Relaxed point defects in LaSb (Fm-3m)

Each is one defect in a periodic cell, named by the atoms that it adds and removes. Nearby atoms may have rearranged, and its site needn't be the most stable one. Unless it was free, the lattice is the bulk crystal's, which may come from another functional.

One interstitial H atom (HLa16Sb16), relaxed in r2SCAN with the lattice free:
33
Lattice="-6.54 6.54 6.54 -6.561 -6.5819 6.561 6.561 -6.561 6.5819" pbc="T T T"
La -0.014 -0.014 0.016
Sb -3.293 -3.301 3.292
La -0.011 -3.297 3.3
Sb -0.011 -0.018 3.259
La -0.023 -0.005 6.485
Sb -3.293 -6.59 6.581
La -0.011 -6.582 6.585
La -3.288 -3.309 6.573
Sb -0.011 -3.288 6.594
La 3.267 -3.296 6.586
Sb -3.289 -0.029 6.564
Sb -6.561 3.243 6.56
La -3.281 3.252 6.559
La -6.569 -3.318 9.843
Sb 0.081 -0.109 9.773
Sb -6.527 -0.038 9.843
La -3.285 -0.035 9.847
Sb -3.271 3.242 9.837
La -0.014 -9.866 9.867
La -3.293 -6.6 9.861
Sb -0.011 -6.623 9.864
La 3.268 -6.582 9.864
La -0.023 -3.396 9.877
Sb -3.289 -3.318 9.853
Sb 3.259 -3.288 9.865
La -9.754 -0.026 9.856
H -0.971 0.942 10.824
Sb -0.005 -9.88 13.145
La -0.008 -6.6 13.146
Sb -6.561 -3.322 13.125
La -3.281 -3.323 13.134
Sb -3.271 -0.045 13.124
Sb -3.302 -6.599 13.155
